Relaxed structures from a DFT study of an adlayer of NH2 on W(110)

They can include metastable forms and reference structures, such as a clean host or a free molecule. Learned potentials proposed many of the starting structures, and made any amorphous part.

A slab (H16N8W64), relaxed in rev-vdW-DF2 with the first 32 atoms held:
88
Lattice="10.9878 0 0 -3.6626 10.3594 0 0 0 22.5" pbc="T T F"
W 0 0 6
W 2.747 0 6
W 5.494 0 6
W 8.241 0 6
W -0.916 2.59 6
W 1.831 2.59 6
W 4.578 2.59 6
W 7.325 2.59 6
W -1.831 5.18 6
W 0.916 5.18 6
W 3.663 5.18 6
W 6.41 5.18 6
W -2.747 7.769 6
W 0 7.769 6
W 2.747 7.769 6
W 5.494 7.769 6
W 0.916 1.295 8.243
W 3.663 1.295 8.243
W 6.41 1.295 8.243
W 9.156 1.295 8.243
W 0 3.885 8.243
W 2.747 3.885 8.243
W 5.494 3.885 8.243
W 8.241 3.885 8.243
W -0.916 6.475 8.243
W 1.831 6.475 8.243
W 4.578 6.475 8.243
W 7.325 6.475 8.243
W -1.831 9.064 8.243
W 0.916 9.064 8.243
W 3.663 9.064 8.243
W 6.41 9.064 8.243
W 2.747 0.005 10.49
W 8.241 0.005 10.49
W -0.916 2.595 10.49
W 1.832 2.585 10.491
W 4.578 2.595 10.49
W 7.325 2.585 10.491
W 0.915 5.185 10.49
W 3.663 5.175 10.491
W 6.409 5.185 10.49
W 9.157 5.175 10.491
W -2.747 7.775 10.49
W 0 7.764 10.491
W 2.747 7.775 10.49
W 5.494 7.764 10.491
W 1.832 10.354 10.491
W 7.325 10.354 10.491
W 0.926 1.226 12.682
W 6.42 1.226 12.682
W 3.652 1.365 12.682
W 9.146 1.365 12.682
W 2.758 3.816 12.682
W 8.252 3.816 12.682
W -0.011 3.954 12.682
W 5.483 3.954 12.682
W -0.905 6.406 12.682
W 4.589 6.406 12.682
W 1.821 6.544 12.682
W 7.314 6.544 12.682
W 0.927 8.996 12.682
W 6.42 8.996 12.682
W -1.842 9.134 12.682
W 3.652 9.134 12.682
N -0.458 1.296 14.378
N 5.036 1.297 14.378
N 1.374 3.887 14.378
N 6.867 3.886 14.378
N -2.289 6.476 14.378
N 3.204 6.476 14.378
N -0.458 9.066 14.378
N 5.036 9.066 14.378
H 5.123 0.465 14.972
H 10.616 0.464 14.971
H -0.545 2.13 14.97
H 4.949 2.131 14.97
H 1.46 3.054 14.972
H 6.953 3.054 14.971
H 1.287 4.72 14.97
H 6.78 4.72 14.97
H 3.291 5.643 14.971
H 8.785 5.644 14.972
H -2.376 7.31 14.97
H 3.117 7.309 14.97
H -0.372 8.233 14.971
H 5.122 8.233 14.971
H -0.545 9.899 14.97
H 4.949 9.899 14.97

A slab (H16N8W64), relaxed in rev-vdW-DF2 with the first 32 atoms held:
88
Lattice="10.9878 0 0 -3.6626 10.3594 0 0 0 22.5" pbc="T T F"
W 0 0 6
W 2.747 0 6
W 5.494 0 6
W 8.241 0 6
W -0.916 2.59 6
W 1.831 2.59 6
W 4.578 2.59 6
W 7.325 2.59 6
W -1.831 5.18 6
W 0.916 5.18 6
W 3.663 5.18 6
W 6.41 5.18 6
W -2.747 7.769 6
W 0 7.769 6
W 2.747 7.769 6
W 5.494 7.769 6
W 0.916 1.295 8.243
W 3.663 1.295 8.243
W 6.41 1.295 8.243
W 9.156 1.295 8.243
W 0 3.885 8.243
W 2.747 3.885 8.243
W 5.494 3.885 8.243
W 8.241 3.885 8.243
W -0.916 6.475 8.243
W 1.831 6.475 8.243
W 4.578 6.475 8.243
W 7.325 6.475 8.243
W -1.831 9.064 8.243
W 0.916 9.064 8.243
W 3.663 9.064 8.243
W 6.41 9.064 8.243
W 2.724 0.019 10.496
W 8.232 0.002 10.5
W 10.984 0.004 10.511
W -0.906 2.57 10.492
W 1.834 2.58 10.481
W 4.594 2.579 10.47
W 7.321 2.579 10.488
W -1.823 5.181 10.512
W 0.887 5.19 10.48
W 3.669 5.181 10.468
W 6.412 5.192 10.481
W -2.728 7.771 10.506
W -0.001 7.776 10.484
W 2.752 7.764 10.486
W 5.499 7.771 10.494
W 1.834 10.356 10.476
W 2.736 3.874 12.554
W 8.278 3.905 12.643
W 0.971 9.092 12.595
W 3.628 1.227 12.69
W 6.435 1.309 12.721
W 9.152 1.411 12.698
W 5.402 3.817 12.674
W 0.079 3.944 12.686
W 4.567 6.354 12.682
W 7.22 6.422 12.687
W 1.877 6.545 12.682
W -1.895 9.018 12.696
W 6.41 8.964 12.685
W 3.673 9.158 12.689
W 0.901 1.299 12.816
W -0.814 6.523 12.8
N 5.902 2.586 14.415
N 7.719 5.157 14.385
N 3.212 6.446 14.409
N 5.037 9.049 14.391
N 2.416 1.245 14.462
N 10.398 1.324 14.451
N -0.248 5.089 14.463
N -1.389 7.893 14.455
H 6.879 4.929 14.925
H 10.497 0.484 15.032
H 5.118 2.318 15.016
H 6.725 2.775 14.997
H 0.585 5.347 14.998
H 8.432 5.492 15.04
H 3.271 5.606 14.992
H 3.158 7.277 15.007
H 5.098 8.212 14.98
H 4.958 9.882 14.983
H 2.438 0.41 15.055
H -0.601 2.147 15.058
H 2.319 2.074 15.057
H -0.972 4.815 15.135
H -2.19 7.655 15.051
H -0.583 8.109 15.05

A slab (H18N9W64), relaxed in rev-vdW-DF2 with the first 32 atoms held:
91
Lattice="10.9878 0 0 -3.6626 10.3594 0 0 0 22.5" pbc="T T F"
W 0 0 6
W 2.747 0 6
W 5.494 0 6
W 8.241 0 6
W -0.916 2.59 6
W 1.831 2.59 6
W 4.578 2.59 6
W 7.325 2.59 6
W -1.831 5.18 6
W 0.916 5.18 6
W 3.663 5.18 6
W 6.41 5.18 6
W -2.747 7.769 6
W 0 7.769 6
W 2.747 7.769 6
W 5.494 7.769 6
W 0.916 1.295 8.243
W 3.663 1.295 8.243
W 6.41 1.295 8.243
W 9.156 1.295 8.243
W 0 3.885 8.243
W 2.747 3.885 8.243
W 5.494 3.885 8.243
W 8.241 3.885 8.243
W -0.916 6.475 8.243
W 1.831 6.475 8.243
W 4.578 6.475 8.243
W 7.325 6.475 8.243
W -1.831 9.064 8.243
W 0.916 9.064 8.243
W 3.663 9.064 8.243
W 6.41 9.064 8.243
W 2.739 0.008 10.487
W 8.244 0.003 10.501
W -0.906 2.578 10.502
W 1.835 2.579 10.501
W 4.584 2.597 10.464
W 7.33 2.583 10.487
W 0.907 5.175 10.476
W 3.671 5.184 10.476
W 6.409 5.188 10.487
W 9.157 5.171 10.487
W -0.006 7.763 10.464
W 2.743 7.78 10.502
W 5.484 7.782 10.502
W 8.236 7.776 10.487
W 1.839 10.351 10.487
W 7.322 10.357 10.501
W 2.726 3.825 12.645
W 1.852 6.534 12.645
W 3.61 1.244 12.671
W 6.45 1.359 12.673
W 9.16 1.404 12.692
W 5.394 3.83 12.671
W 8.335 3.932 12.681
W 0.025 4 12.681
W 4.553 6.359 12.681
W 7.231 6.427 12.681
W -0.816 6.529 12.671
W -1.872 9 12.674
W 6.406 8.955 12.692
W 0.968 9.115 12.671
W 0.9 1.194 12.79
W 3.678 9.165 12.79
N 10.42 1.313 14.435
N 5.912 2.586 14.408
N 1.372 3.928 14.392
N 7.783 5.179 14.395
N 3.206 6.431 14.392
N -1.335 7.773 14.408
N 5.146 9.045 14.434
N 2.46 1.085 14.467
N 2.119 9.274 14.467
H 1.304 4.79 14.943
H 3.274 5.569 14.942
H 2.502 0.197 14.972
H 10.502 0.483 15.031
H -0.606 2.15 15.026
H 5.104 2.371 15
H 6.725 2.794 14.998
H 1.294 3.135 15.035
H 6.979 4.948 14.986
H 8.588 5.411 14.986
H 3.283 7.224 15.036
H -2.148 7.564 14.997
H -0.526 7.987 15.001
H 5.183 8.208 15.025
H 5.064 9.875 15.032
H 2.077 10.162 14.973
H 2.458 1.837 15.165
H 2.121 8.522 15.165

A slab (H18N9W64), relaxed in rev-vdW-DF2 with the first 32 atoms held:
91
Lattice="10.9878 0 0 -3.6626 10.3594 0 0 0 22.5" pbc="T T F"
W 0 0 6
W 2.747 0 6
W 5.494 0 6
W 8.241 0 6
W -0.916 2.59 6
W 1.831 2.59 6
W 4.578 2.59 6
W 7.325 2.59 6
W -1.831 5.18 6
W 0.916 5.18 6
W 3.663 5.18 6
W 6.41 5.18 6
W -2.747 7.769 6
W 0 7.769 6
W 2.747 7.769 6
W 5.494 7.769 6
W 0.916 1.295 8.243
W 3.663 1.295 8.243
W 6.41 1.295 8.243
W 9.156 1.295 8.243
W 0 3.885 8.243
W 2.747 3.885 8.243
W 5.494 3.885 8.243
W 8.241 3.885 8.243
W -0.916 6.475 8.243
W 1.831 6.475 8.243
W 4.578 6.475 8.243
W 7.325 6.475 8.243
W -1.831 9.064 8.243
W 0.916 9.064 8.243
W 3.663 9.064 8.243
W 6.41 9.064 8.243
W -0.001 0.004 10.508
W 2.736 0.01 10.492
W 8.242 -0.001 10.501
W -0.904 2.571 10.49
W 1.834 2.58 10.474
W 4.593 2.583 10.454
W 7.327 2.579 10.482
W -1.827 5.177 10.508
W 0.886 5.185 10.472
W 3.671 5.183 10.461
W 6.41 5.194 10.479
W -2.731 7.77 10.502
W -0.008 7.773 10.479
W 2.74 7.774 10.504
W 5.488 7.783 10.5
W 1.841 10.349 10.489
W 2.738 3.861 12.55
W 8.279 3.908 12.647
W 1.865 6.494 12.647
W 3.624 1.256 12.669
W 6.447 1.346 12.677
W 9.158 1.405 12.69
W 5.404 3.819 12.662
W 0.072 3.943 12.68
W 4.555 6.351 12.676
W 7.223 6.42 12.685
W -1.872 9.014 12.69
W 6.417 8.962 12.686
W 0.955 9.119 12.675
W 0.907 1.302 12.811
W -0.827 6.516 12.791
W 3.668 9.156 12.788
N 10.407 1.326 14.446
N 5.891 2.569 14.409
N 7.714 5.156 14.39
N 3.202 6.374 14.4
N 5.149 9.04 14.425
N 2.431 1.23 14.459
N -0.239 5.093 14.461
N -1.39 7.885 14.454
N 2.12 9.229 14.469
H 6.875 4.926 14.931
H 3.28 5.504 14.935
H 2.453 0.385 15.038
H 10.52 0.487 15.025
H 5.081 2.348 14.996
H 6.704 2.767 15.002
H 0.601 5.341 14.987
H 8.428 5.491 15.044
H -2.2 7.661 15.041
H 5.186 8.202 15.016
H 5.06 9.869 15.023
H 2.079 10.108 14.991
H 2.319 2.049 15.066
H -0.594 2.151 15.052
H -0.961 4.825 15.138
H 3.276 7.156 15.059
H -0.585 8.089 15.056
H 2.124 8.464 15.151

A slab (H18N9W64), relaxed in rev-vdW-DF2 with the first 32 atoms held:
91
Lattice="10.9878 0 0 -3.6626 10.3594 0 0 0 22.5" pbc="T T F"
W 0 0 6
W 2.747 0 6
W 5.494 0 6
W 8.241 0 6
W -0.916 2.59 6
W 1.831 2.59 6
W 4.578 2.59 6
W 7.325 2.59 6
W -1.831 5.18 6
W 0.916 5.18 6
W 3.663 5.18 6
W 6.41 5.18 6
W -2.747 7.769 6
W 0 7.769 6
W 2.747 7.769 6
W 5.494 7.769 6
W 0.916 1.295 8.243
W 3.663 1.295 8.243
W 6.41 1.295 8.243
W 9.156 1.295 8.243
W 0 3.885 8.243
W 2.747 3.885 8.243
W 5.494 3.885 8.243
W 8.241 3.885 8.243
W -0.916 6.475 8.243
W 1.831 6.475 8.243
W 4.578 6.475 8.243
W 7.325 6.475 8.243
W -1.831 9.064 8.243
W 0.916 9.064 8.243
W 3.663 9.064 8.243
W 6.41 9.064 8.243
W 0.002 0.001 10.477
W 2.745 0.008 10.47
W 8.238 0.003 10.488
W 1.837 2.592 10.482
W 4.577 2.592 10.485
W 7.329 2.586 10.492
W 10.068 2.591 10.489
W -1.826 5.183 10.498
W 0.9 5.197 10.527
W 3.658 5.187 10.488
W 6.409 5.18 10.485
W -2.742 7.765 10.486
W 0.007 7.754 10.529
W 2.751 7.769 10.486
W 5.496 7.768 10.475
W 1.838 10.353 10.487
W 0.888 1.178 12.671
W 3.563 1.228 12.668
W 6.512 1.343 12.685
W 9.17 1.405 12.684
W 2.727 3.76 12.677
W 5.395 3.819 12.676
W 0.008 3.948 12.663
W 8.343 3.939 12.691
W 4.581 6.358 12.668
W 7.238 6.414 12.661
W -1.95 9.041 12.657
W 6.359 8.954 12.664
W 1.008 9.136 12.669
W 3.671 9.161 12.679
W -0.86 6.584 12.844
W 1.887 6.554 12.788
N 10.523 1.271 14.393
N 5.939 2.578 14.396
N 1.399 3.739 14.392
N 7.733 5.155 14.396
N 3.384 6.452 14.424
N -1.76 7.887 14.436
N 5.036 9.063 14.394
N 0.434 10.34 14.4
N 0.542 6.546 14.476
H 1.461 2.848 14.893
H -2.662 7.665 14.869
H 4.894 0.22 14.998
H 10.567 0.433 14.98
H -0.515 2.104 14.988
H 5.133 2.345 14.984
H 6.742 2.81 14.99
H 6.908 4.927 14.959
H 8.512 5.401 15.016
H 3.399 5.614 15.013
H 3.299 7.281 15.022
H 5.097 8.226 14.982
H 4.982 9.899 14.984
H -0.387 10.142 14.981
H 1.524 4.484 15.086
H 0.486 5.745 15.111
H 0.586 7.382 15.07
H -1.099 8.121 15.189

A slab (H18N9W64), relaxed in rev-vdW-DF2 with the first 32 atoms held:
91
Lattice="10.9878 0 0 -3.6626 10.3594 0 0 0 22.5" pbc="T T F"
W 0 0 6
W 2.747 0 6
W 5.494 0 6
W 8.241 0 6
W -0.916 2.59 6
W 1.831 2.59 6
W 4.578 2.59 6
W 7.325 2.59 6
W -1.831 5.18 6
W 0.916 5.18 6
W 3.663 5.18 6
W 6.41 5.18 6
W -2.747 7.769 6
W 0 7.769 6
W 2.747 7.769 6
W 5.494 7.769 6
W 0.916 1.295 8.243
W 3.663 1.295 8.243
W 6.41 1.295 8.243
W 9.156 1.295 8.243
W 0 3.885 8.243
W 2.747 3.885 8.243
W 5.494 3.885 8.243
W 8.241 3.885 8.243
W -0.916 6.475 8.243
W 1.831 6.475 8.243
W 4.578 6.475 8.243
W 7.325 6.475 8.243
W -1.831 9.064 8.243
W 0.916 9.064 8.243
W 3.663 9.064 8.243
W 6.41 9.064 8.243
W 0 0.006 10.506
W 2.735 0.012 10.494
W -0.908 2.57 10.488
W 1.835 2.584 10.476
W 4.598 2.573 10.468
W 7.309 2.585 10.497
W -1.828 5.171 10.499
W 0.889 5.187 10.465
W 3.689 5.173 10.464
W 6.406 5.188 10.499
W -2.731 7.774 10.497
W -0.02 7.787 10.468
W 2.743 7.776 10.476
W 5.486 7.79 10.488
W 1.844 10.347 10.494
W 4.578 10.353 10.506
W 2.724 3.89 12.555
W 1.854 6.469 12.555
W 3.63 1.256 12.672
W 6.448 1.333 12.691
W 9.149 1.4 12.687
W 0.066 3.949 12.679
W 8.291 3.917 12.652
W 4.512 6.41 12.679
W 7.274 6.442 12.652
W -1.87 9.026 12.691
W 6.417 8.959 12.687
W 0.948 9.103 12.672
W 0.913 1.298 12.803
W 5.415 3.833 12.786
W -0.837 6.526 12.786
W 3.665 9.062 12.803
N 10.406 1.324 14.436
N -0.219 5.117 14.449
N 4.796 5.242 14.449
N 7.782 5.179 14.384
N 5.16 9.035 14.436
N 2.428 1.259 14.459
N 5.951 2.457 14.453
N -1.373 7.902 14.453
N 2.15 9.1 14.459
H 3.933 5.013 14.948
H 0.644 5.346 14.948
H 2.453 0.421 15.048
H 10.525 0.483 15.013
H -0.592 2.148 15.044
H 5.143 2.252 15.049
H 6.76 2.674 15.045
H 7.037 4.835 14.995
H 8.528 5.523 14.995
H -2.182 7.686 15.046
H -0.565 8.107 15.049
H 5.17 8.211 15.044
H 2.126 9.938 15.048
H 5.041 9.875 15.013
H 2.31 2.085 15.054
H 2.268 8.274 15.054
H -0.914 4.839 15.151
H 5.492 5.519 15.151

A slab (H20N10W64), relaxed in rev-vdW-DF2 with the first 32 atoms held:
94
Lattice="10.9878 0 0 -3.6626 10.3594 0 0 0 22.5" pbc="T T F"
W 0 0 6
W 2.747 0 6
W 5.494 0 6
W 8.241 0 6
W -0.916 2.59 6
W 1.831 2.59 6
W 4.578 2.59 6
W 7.325 2.59 6
W -1.831 5.18 6
W 0.916 5.18 6
W 3.663 5.18 6
W 6.41 5.18 6
W -2.747 7.769 6
W 0 7.769 6
W 2.747 7.769 6
W 5.494 7.769 6
W 0.916 1.295 8.243
W 3.663 1.295 8.243
W 6.41 1.295 8.243
W 9.156 1.295 8.243
W 0 3.885 8.243
W 2.747 3.885 8.243
W 5.494 3.885 8.243
W 8.241 3.885 8.243
W -0.916 6.475 8.243
W 1.831 6.475 8.243
W 4.578 6.475 8.243
W 7.325 6.475 8.243
W -1.831 9.064 8.243
W 0.916 9.064 8.243
W 3.663 9.064 8.243
W 6.41 9.064 8.243
W 0.005 0.004 10.467
W 8.244 0.008 10.482
W 1.819 2.599 10.484
W 4.574 2.586 10.467
W 7.322 2.582 10.482
W 10.063 2.609 10.521
W -1.822 5.16 10.521
W 0.919 5.188 10.482
W 3.667 5.184 10.468
W 6.421 5.17 10.484
W -0.003 7.762 10.482
W 2.737 7.789 10.521
W 5.482 7.779 10.484
W 8.236 7.766 10.468
W 1.841 10.34 10.521
W -0.904 10.35 10.483
W 2.763 3.821 12.644
W 5.478 3.949 12.644
W 6.425 9.001 12.645
W -1.847 9.129 12.644
W 0.922 1.218 12.663
W 6.431 1.272 12.66
W 9.135 1.318 12.66
W 3.656 1.373 12.663
W 4.585 6.398 12.663
W -0.894 6.452 12.659
W 1.809 6.498 12.659
W 7.318 6.552 12.663
W 8.23 3.837 12.803
W 0.01 3.933 12.802
W 0.905 9.017 12.802
W 3.673 9.112 12.803
N 10.573 1.153 14.367
N 4.993 1.436 14.367
N 1.533 3.848 14.406
N 6.706 3.921 14.406
N 3.247 6.333 14.367
N -2.331 6.616 14.367
N 5.197 9.028 14.406
N -0.618 9.102 14.406
N -1.373 3.883 14.479
N 2.288 9.065 14.479
H 10.681 0.261 14.862
H 4.885 2.327 14.862
H 3.354 5.441 14.862
H -2.441 7.507 14.862
H 1.594 3 14.981
H 6.814 3.104 15.019
H 1.426 4.665 15.018
H 6.645 4.769 14.982
H 5.256 8.18 14.981
H -0.511 8.285 15.019
H 5.089 9.844 15.02
H -0.678 9.95 14.98
H 4.897 0.684 15.057
H -0.318 1.904 15.058
H 9.527 3.07 15.093
H -1.287 4.696 15.094
H 8.561 5.863 15.057
H 3.341 7.084 15.058
H 2.2 8.251 15.093
H 2.375 9.877 15.094

A slab (H20N10W64), relaxed in rev-vdW-DF2 with the first 32 atoms held:
94
Lattice="10.9878 0 0 -3.6626 10.3594 0 0 0 22.5" pbc="T T F"
W 0 0 6
W 2.747 0 6
W 5.494 0 6
W 8.241 0 6
W -0.916 2.59 6
W 1.831 2.59 6
W 4.578 2.59 6
W 7.325 2.59 6
W -1.831 5.18 6
W 0.916 5.18 6
W 3.663 5.18 6
W 6.41 5.18 6
W -2.747 7.769 6
W 0 7.769 6
W 2.747 7.769 6
W 5.494 7.769 6
W 0.916 1.295 8.243
W 3.663 1.295 8.243
W 6.41 1.295 8.243
W 9.156 1.295 8.243
W 0 3.885 8.243
W 2.747 3.885 8.243
W 5.494 3.885 8.243
W 8.241 3.885 8.243
W -0.916 6.475 8.243
W 1.831 6.475 8.243
W 4.578 6.475 8.243
W 7.325 6.475 8.243
W -1.831 9.064 8.243
W 0.916 9.064 8.243
W 3.663 9.064 8.243
W 6.41 9.064 8.243
W 8.217 0.027 10.483
W 10.978 0.008 10.475
W -0.909 2.594 10.486
W 1.832 2.585 10.472
W 4.588 2.582 10.476
W 7.34 2.583 10.515
W 0.912 5.181 10.473
W 3.661 5.178 10.476
W 6.394 5.196 10.522
W 9.142 5.185 10.492
W -2.734 7.761 10.473
W -0.004 7.762 10.478
W 2.75 7.769 10.502
W 5.504 7.763 10.481
W -0.904 10.347 10.48
W 1.831 10.354 10.513
W 2.759 3.819 12.649
W 1.803 6.498 12.646
W 6.4 9.059 12.556
W 0.933 1.218 12.662
W 3.644 1.367 12.65
W 8.27 3.84 12.657
W -0.021 3.941 12.671
W 5.481 3.938 12.657
W -0.886 6.415 12.669
W 3.667 9.03 12.65
W -1.825 9.119 12.664
W 6.399 1.308 12.758
W 9.162 1.268 12.803
W 4.574 6.49 12.804
W 7.348 6.565 12.798
W 0.902 9.014 12.783
N -0.301 1.251 14.416
N 4.847 1.431 14.404
N 1.367 3.838 14.351
N 6.872 3.939 14.361
N 3.078 6.286 14.398
N -2.138 6.476 14.413
N -0.58 9.084 14.421
N 2.406 9.088 14.422
N 7.807 1.163 14.462
N 5.922 6.73 14.472
H 4.751 2.32 14.906
H 1.456 2.993 14.926
H 1.265 4.666 14.949
H 3.192 5.383 14.871
H 5.836 7.643 14.931
H 7.938 0.271 14.951
H 10.734 0.41 14.999
H -0.419 2.075 15.017
H 6.808 3.128 14.981
H 6.926 4.762 14.965
H 8.905 5.632 14.994
H -2.243 7.298 15.018
H -0.477 8.262 15.028
H -0.66 9.93 14.996
H 2.423 9.924 15.011
H 4.812 0.677 15.099
H 3.22 7.008 15.111
H 2.259 8.296 15.05
H 7.926 1.904 15.162
H 5.873 6.025 15.22

A slab (H20N10W64), relaxed in rev-vdW-DF2 with the first 32 atoms held:
94
Lattice="10.9878 0 0 -3.6626 10.3594 0 0 0 22.5" pbc="T T F"
W 0 0 6
W 2.747 0 6
W 5.494 0 6
W 8.241 0 6
W -0.916 2.59 6
W 1.831 2.59 6
W 4.578 2.59 6
W 7.325 2.59 6
W -1.831 5.18 6
W 0.916 5.18 6
W 3.663 5.18 6
W 6.41 5.18 6
W -2.747 7.769 6
W 0 7.769 6
W 2.747 7.769 6
W 5.494 7.769 6
W 0.916 1.295 8.243
W 3.663 1.295 8.243
W 6.41 1.295 8.243
W 9.156 1.295 8.243
W 0 3.885 8.243
W 2.747 3.885 8.243
W 5.494 3.885 8.243
W 8.241 3.885 8.243
W -0.916 6.475 8.243
W 1.831 6.475 8.243
W 4.578 6.475 8.243
W 7.325 6.475 8.243
W -1.831 9.064 8.243
W 0.916 9.064 8.243
W 3.663 9.064 8.243
W 6.41 9.064 8.243
W 2.751 0.01 10.461
W 1.835 2.599 10.471
W 4.575 2.597 10.483
W 7.325 2.583 10.481
W 10.052 2.598 10.479
W 0.913 5.196 10.508
W 3.65 5.194 10.512
W 6.418 5.18 10.496
W 9.152 5.178 10.455
W -2.744 7.779 10.475
W 0.012 7.763 10.483
W 2.759 7.756 10.514
W 5.493 7.758 10.523
W 4.578 10.339 10.484
W -3.657 10.357 10.483
W 1.834 10.351 10.486
W 0.891 1.246 12.635
W 9.171 1.361 12.642
W 0.039 3.939 12.63
W 7.359 6.389 12.646
W 3.545 1.242 12.662
W 6.504 1.329 12.68
W 2.729 3.778 12.679
W 5.427 3.805 12.656
W -0.921 6.534 12.678
W -1.879 9.023 12.656
W 6.399 9.05 12.741
W 0.952 9.122 12.674
W 3.669 9.165 12.684
W 8.334 3.913 12.793
W 4.582 6.359 12.8
W 1.83 6.585 12.817
N -0.481 1.401 14.371
N 5.872 2.547 14.389
N 1.391 3.85 14.387
N 6.153 6.245 14.411
N -3.053 8.926 14.433
N 4.924 9.12 14.421
N 0.401 10.35 14.404
N 3.212 6.477 14.472
N 0.248 6.657 14.459
N 8.57 3.927 14.819
H -0.548 2.28 14.895
H 5.034 2.321 14.932
H 1.457 2.982 14.929
H 6.279 5.367 14.925
H 8.003 8.037 14.937
H 4.873 0.201 14.997
H 10.439 0.631 15.044
H 6.616 2.877 15.011
H 1.458 4.638 15.039
H 0.197 7.535 14.981
H 4.866 9.984 14.97
H -0.409 10.131 14.993
H 3.264 5.647 15.074
H 0.248 5.894 15.145
H 6.117 6.998 15.109
H 3.163 7.309 15.07
H 4.921 8.335 15.082
H -3.039 9.686 15.121
H 8.922 4.742 15.321
H 8.516 3.121 15.448

A slab (H20N10W64), relaxed in rev-vdW-DF2 with the first 32 atoms held:
94
Lattice="10.9878 0 0 -3.6626 10.3594 0 0 0 22.5" pbc="T T F"
W 0 0 6
W 2.747 0 6
W 5.494 0 6
W 8.241 0 6
W -0.916 2.59 6
W 1.831 2.59 6
W 4.578 2.59 6
W 7.325 2.59 6
W -1.831 5.18 6
W 0.916 5.18 6
W 3.663 5.18 6
W 6.41 5.18 6
W -2.747 7.769 6
W 0 7.769 6
W 2.747 7.769 6
W 5.494 7.769 6
W 0.916 1.295 8.243
W 3.663 1.295 8.243
W 6.41 1.295 8.243
W 9.156 1.295 8.243
W 0 3.885 8.243
W 2.747 3.885 8.243
W 5.494 3.885 8.243
W 8.241 3.885 8.243
W -0.916 6.475 8.243
W 1.831 6.475 8.243
W 4.578 6.475 8.243
W 7.325 6.475 8.243
W -1.831 9.064 8.243
W 0.916 9.064 8.243
W 3.663 9.064 8.243
W 6.41 9.064 8.243
W 2.751 0.009 10.461
W -0.911 2.579 10.454
W 1.839 2.601 10.474
W 4.576 2.599 10.485
W 7.323 2.581 10.466
W 0.903 5.204 10.512
W 3.645 5.189 10.505
W 6.382 5.201 10.482
W 9.145 5.187 10.466
W -2.739 7.763 10.516
W 0.011 7.767 10.484
W 2.761 7.76 10.501
W 5.503 7.752 10.536
W -3.657 10.35 10.49
W 4.583 10.343 10.488
W 1.836 10.354 10.483
W 8.297 3.868 12.54
W 0.899 1.253 12.631
W 0.016 3.919 12.645
W 3.562 1.252 12.665
W 6.506 1.339 12.667
W 9.194 1.399 12.672
W 2.727 3.774 12.68
W 5.426 3.821 12.67
W -1.866 9.037 12.667
W 0.956 9.13 12.656
W 3.674 9.18 12.679
W 4.573 6.374 12.789
W 7.317 6.361 12.794
W -0.909 6.477 12.8
W 1.827 6.585 12.789
W 6.408 9.057 12.753
N -0.455 1.39 14.389
N 5.977 2.599 14.402
N 1.367 3.848 14.388
N 8.729 6.094 14.426
N 3.194 6.476 14.433
N 0.424 6.801 14.448
N -3.051 8.999 14.444
N 4.914 9.155 14.424
N 0.411 10.354 14.399
N 5.964 6.254 14.451
H 8.872 5.164 14.837
H -0.533 2.265 14.916
H 1.449 2.985 14.934
H 0.338 7.704 14.923
H 4.891 0.202 14.983
H 5.176 2.367 14.998
H 6.794 2.806 14.985
H 1.41 4.637 15.04
H 6.032 5.378 14.978
H 3.249 5.645 15.034
H 3.138 7.307 15.034
H 4.843 10.026 14.961
H -0.397 10.154 14.996
H 10.415 0.615 15.05
H 5.965 7.009 15.15
H 7.883 8.179 15.053
H 4.893 8.379 15.096
H -3.015 9.815 15.059
H 0.428 6.087 15.189
H -2.271 6.751 15.222

A slab (H24N12W64), relaxed in rev-vdW-DF2 with the first 32 atoms held:
100
Lattice="10.9878 0 0 -3.6626 10.3594 0 0 0 22.5" pbc="T T F"
W 0 0 6
W 2.747 0 6
W 5.494 0 6
W 8.241 0 6
W -0.916 2.59 6
W 1.831 2.59 6
W 4.578 2.59 6
W 7.325 2.59 6
W -1.831 5.18 6
W 0.916 5.18 6
W 3.663 5.18 6
W 6.41 5.18 6
W -2.747 7.769 6
W 0 7.769 6
W 2.747 7.769 6
W 5.494 7.769 6
W 0.916 1.295 8.243
W 3.663 1.295 8.243
W 6.41 1.295 8.243
W 9.156 1.295 8.243
W 0 3.885 8.243
W 2.747 3.885 8.243
W 5.494 3.885 8.243
W 8.241 3.885 8.243
W -0.916 6.475 8.243
W 1.831 6.475 8.243
W 4.578 6.475 8.243
W 7.325 6.475 8.243
W -1.831 9.064 8.243
W 0.916 9.064 8.243
W 3.663 9.064 8.243
W 6.41 9.064 8.243
W -0.003 0.018 10.458
W 8.232 0.015 10.516
W 1.829 2.608 10.458
W 4.583 2.571 10.458
W 7.336 2.573 10.516
W 10.063 2.605 10.516
W -1.82 5.162 10.516
W 0.907 5.195 10.516
W 3.66 5.197 10.458
W 6.414 5.16 10.458
W 0.011 7.752 10.515
W 2.738 7.785 10.516
W 5.491 7.787 10.458
W 8.245 7.75 10.458
W -0.911 10.34 10.458
W 1.842 10.342 10.516
W 0.93 1.23 12.627
W 3.652 1.355 12.627
W 2.761 3.819 12.628
W 5.484 3.945 12.627
W 4.592 6.409 12.628
W 7.315 6.535 12.627
W 6.424 8.999 12.628
W -1.842 9.125 12.627
W 6.407 1.318 12.756
W 9.161 1.266 12.757
W 0.005 3.857 12.757
W 8.238 3.907 12.756
W 1.836 6.446 12.757
W -0.918 6.497 12.756
W 3.667 9.036 12.757
W 0.913 9.087 12.756
N -0.259 1.103 14.395
N 7.784 1.29 14.446
N 4.843 1.474 14.395
N 1.571 3.693 14.395
N -1.372 3.878 14.447
N 6.675 4.064 14.395
N 3.402 6.283 14.395
N 0.459 6.469 14.447
N 8.506 6.653 14.395
N 5.233 8.873 14.395
N 2.29 9.059 14.447
N -0.651 9.243 14.395
H 10.819 0.2 14.871
H 4.753 2.375 14.876
H 1.663 2.79 14.871
H 6.584 4.965 14.876
H 3.493 5.38 14.872
H -2.572 7.554 14.877
H 5.324 7.97 14.871
H -0.741 10.144 14.876
H 7.752 0.475 15.067
H 4.813 0.734 15.108
H -0.232 1.838 15.113
H 7.818 2.104 15.068
H 9.583 3.063 15.068
H 6.643 3.325 15.108
H 1.6 4.428 15.112
H -1.338 4.692 15.071
H 0.427 5.653 15.066
H 8.476 5.914 15.108
H 3.43 7.019 15.112
H 0.493 7.282 15.069
H 2.258 8.244 15.068
H -0.681 8.504 15.108
H 5.262 9.608 15.113
H 2.325 9.872 15.07
